Relaxed structures: LaAg5

In LaAg5, every Ag atom was replaced by Li, Mg, Cu or Zn. Each began in the structure of LaAg5, and the atoms and the lattice relaxed within its symmetry.

LaAg5 (F-43m), relaxed in PBEsol (our DFT code):
{"group": "F-43m", "cell": {"a": 7.789}, "sites": [["Ag", "4c", 0.25, 0.25, 0.25], ["Ag", "16e", 0.1241, 0.1241, 0.6241], ["La", "4a", 0, 0, 0]]}

LaAg5 (F-43m), relaxed in BEEF-vdW (VASP):
{"group": "F-43m", "cell": {"a": 8.05}, "sites": [["Ag", "4c", 0.25, 0.25, 0.25], ["Ag", "16e", 0.1241, 0.1241, 0.6241], ["La", "4a", 0, 0, 0]]}

LaAg5 (F-43m), relaxed in r2SCAN+SOC (our DFT code):
{"group": "F-43m", "cell": {"a": 7.887}, "sites": [["Ag", "4c", 0.25, 0.25, 0.25], ["Ag", "16e", 0.1239, 0.1239, 0.6239], ["La", "4a", 0, 0, 0]]}

LaAg5 (F-43m), relaxed in HSE06 (our DFT code):
{"group": "F-43m", "cell": {"a": 7.944}, "sites": [["Ag", "4c", 0.25, 0.25, 0.25], ["Ag", "16e", 0.124, 0.124, 0.624], ["La", "4a", 0, 0, 0]]}

LaLi5 (F-43m), relaxed in PBEsol (our DFT code):
{"group": "F-43m", "cell": {"a": 8.145}, "sites": [["La", "4a", 0, 0, 0], ["Li", "4c", 0.25, 0.25, 0.25], ["Li", "16e", 0.1228, 0.1228, 0.6228]]}

LaLi5 (F-43m), relaxed in BEEF-vdW (VASP):
{"group": "F-43m", "cell": {"a": 8.16}, "sites": [["La", "4a", 0, 0, 0], ["Li", "4c", 0.25, 0.25, 0.25], ["Li", "16e", 0.1229, 0.1229, 0.6229]]}

LaLi5 (F-43m), relaxed in r2SCAN+SOC (our DFT code):
{"group": "F-43m", "cell": {"a": 8.274}, "sites": [["La", "4a", 0, 0, 0], ["Li", "4c", 0.25, 0.25, 0.25], ["Li", "16e", 0.1226, 0.1226, 0.6226]]}

LaLi5 (F-43m), relaxed in HSE06 (our DFT code):
{"group": "F-43m", "cell": {"a": 8.24}, "sites": [["La", "4a", 0, 0, 0], ["Li", "4c", 0.25, 0.25, 0.25], ["Li", "16e", 0.1225, 0.1225, 0.6225]]}

LaMg5 (F-43m), unstable to distortion according to a learned potential, relaxed in PBEsol (our DFT code):
{"group": "F-43m", "cell": {"a": 8.489}, "sites": [["La", "4a", 0, 0, 0], ["Mg", "4c", 0.25, 0.25, 0.25], ["Mg", "16e", 0.1252, 0.1252, 0.6252]]}

LaMg5 (F-43m), unstable to distortion according to a learned potential, relaxed in BEEF-vdW (VASP):
{"group": "F-43m", "cell": {"a": 8.573}, "sites": [["La", "4a", 0, 0, 0], ["Mg", "4c", 0.25, 0.25, 0.25], ["Mg", "16e", 0.1252, 0.1252, 0.6252]]}

LaMg5 (F-43m), unstable to distortion according to a learned potential, relaxed in r2SCAN+SOC (our DFT code):
{"group": "F-43m", "cell": {"a": 8.557}, "sites": [["La", "4a", 0, 0, 0], ["Mg", "4c", 0.25, 0.25, 0.25], ["Mg", "16e", 0.1253, 0.1253, 0.6253]]}

LaMg5 (F-43m), unstable to distortion according to a learned potential, relaxed in HSE06 (our DFT code):
{"group": "F-43m", "cell": {"a": 8.573}, "sites": [["La", "4a", 0, 0, 0], ["Mg", "4c", 0.25, 0.25, 0.25], ["Mg", "16e", 0.1254, 0.1254, 0.6254]]}

LaCu5 (F-43m), relaxed in PBEsol (our DFT code):
{"group": "F-43m", "cell": {"a": 7.081}, "sites": [["Cu", "4c", 0.25, 0.25, 0.25], ["Cu", "16e", 0.1228, 0.1228, 0.6228], ["La", "4a", 0, 0, 0]]}

LaCu5 (F-43m), relaxed in BEEF-vdW (VASP):
{"group": "F-43m", "cell": {"a": 7.295}, "sites": [["Cu", "4c", 0.25, 0.25, 0.25], ["Cu", "16e", 0.1227, 0.1227, 0.6227], ["La", "4a", 0, 0, 0]]}

LaCu5 (F-43m), relaxed in r2SCAN+SOC (our DFT code):
{"group": "F-43m", "cell": {"a": 7.14}, "sites": [["Cu", "4c", 0.25, 0.25, 0.25], ["Cu", "16e", 0.1226, 0.1226, 0.6226], ["La", "4a", 0, 0, 0]]}

LaCu5 (F-43m), relaxed in HSE06 (our DFT code):
{"group": "F-43m", "cell": {"a": 7.232}, "sites": [["Cu", "4c", 0.25, 0.25, 0.25], ["Cu", "16e", 0.1226, 0.1226, 0.6226], ["La", "4a", 0, 0, 0]]}

LaZn5 (F-43m), unstable to distortion according to a learned potential, relaxed in r2SCAN (our DFT code):
{"group": "F-43m", "cell": {"a": 7.619}, "sites": [["La", "4a", 0, 0, 0], ["Zn", "4c", 0.25, 0.25, 0.25], ["Zn", "16e", 0.1246, 0.1246, 0.6246]]}

LaZn5 (F-43m), unstable to distortion according to a learned potential, relaxed in PBEsol (our DFT code):
{"group": "F-43m", "cell": {"a": 7.552}, "sites": [["La", "4a", 0, 0, 0], ["Zn", "4c", 0.25, 0.25, 0.25], ["Zn", "16e", 0.1245, 0.1245, 0.6245]]}

LaZn5 (F-43m), unstable to distortion according to a learned potential, relaxed in BEEF-vdW (VASP):
{"group": "F-43m", "cell": {"a": 7.816}, "sites": [["La", "4a", 0, 0, 0], ["Zn", "4c", 0.25, 0.25, 0.25], ["Zn", "16e", 0.1246, 0.1246, 0.6246]]}

LaZn5 (F-43m), unstable to distortion according to a learned potential, relaxed in r2SCAN+SOC (our DFT code):
{"group": "F-43m", "cell": {"a": 7.62}, "sites": [["La", "4a", 0, 0, 0], ["Zn", "4c", 0.25, 0.25, 0.25], ["Zn", "16e", 0.1245, 0.1245, 0.6245]]}

LaZn5 (F-43m), unstable to distortion according to a learned potential, relaxed in HSE06 (our DFT code):
{"group": "F-43m", "cell": {"a": 7.734}, "sites": [["La", "4a", 0, 0, 0], ["Zn", "4c", 0.25, 0.25, 0.25], ["Zn", "16e", 0.1247, 0.1247, 0.6247]]}

LaCu5 (F-43m), held on the lattice of LaAg5, relaxed in r2SCAN (our DFT code):
{"group": "F-43m", "cell": {"a": 7.89}, "sites": [["Cu", "4c", 0.25, 0.25, 0.25], ["Cu", "16e", 0.1174, 0.1174, 0.6174], ["La", "4a", 0, 0, 0]]}

LaCu5 (F-43m), held on the lattice of LaAg5, relaxed in PBEsol (our DFT code):
{"group": "F-43m", "cell": {"a": 7.789}, "sites": [["Cu", "4c", 0.25, 0.25, 0.25], ["Cu", "16e", 0.1197, 0.1197, 0.6197], ["La", "4a", 0, 0, 0]]}

LaCu5 (F-43m), held on the lattice of LaAg5, relaxed in BEEF-vdW (VASP):
{"group": "F-43m", "cell": {"a": 8.05}, "sites": [["Cu", "4c", 0.25, 0.25, 0.25], ["Cu", "16e", 0.1198, 0.1198, 0.6198], ["La", "4a", 0, 0, 0]]}

LaCu5 (F-43m), held on the lattice of LaAg5, relaxed in r2SCAN+SOC (our DFT code):
{"group": "F-43m", "cell": {"a": 7.887}, "sites": [["Cu", "4c", 0.25, 0.25, 0.25], ["Cu", "16e", 0.1177, 0.1177, 0.6177], ["La", "4a", 0, 0, 0]]}

LaCu5 (F-43m), held on the lattice of LaAg5, relaxed in HSE06 (our DFT code):
{"group": "F-43m", "cell": {"a": 7.944}, "sites": [["Cu", "4c", 0.25, 0.25, 0.25], ["Cu", "16e", 0.1191, 0.1191, 0.6191], ["La", "4a", 0, 0, 0]]}
